Relaxed crystal structures

Ca3UN4 (I4/mmm), relaxed in HSE06:
{"group": "I4/mmm", "cell": {"a": 4.884, "c": 9.822}, "sites": [["Ca", "2a", 0, 0, 0], ["Ca", "4d", 0, 0.5, 0.25], ["U", "2b", 0, 0, 0.5], ["N", "4c", 0, 0.5, 0], ["N", "4e", 0, 0, 0.3011]]}

Ti3SiN4 (Pm-3m), relaxed in HSE06:
{"group": "Pm-3m", "cell": {"a": 4.213}, "sites": [["Ti", "3c", 0, 0.5, 0.5], ["Si", "1a", 0, 0, 0], ["N", "1b", 0.5, 0.5, 0.5], ["N", "3d", 0.5, 0, 0]]}

Ti3MoN4 (Pm-3m), relaxed in HSE06:
{"group": "Pm-3m", "cell": {"a": 4.238}, "sites": [["Ti", "3c", 0, 0.5, 0.5], ["Mo", "1a", 0, 0, 0], ["N", "1b", 0.5, 0.5, 0.5], ["N", "3d", 0.5, 0, 0]]}

Ti3WN4 (Pm-3m), relaxed in HSE06:
{"group": "Pm-3m", "cell": {"a": 4.228}, "sites": [["Ti", "3c", 0, 0.5, 0.5], ["W", "1a", 0, 0, 0], ["N", "1b", 0.5, 0.5, 0.5], ["N", "3d", 0.5, 0, 0]]}
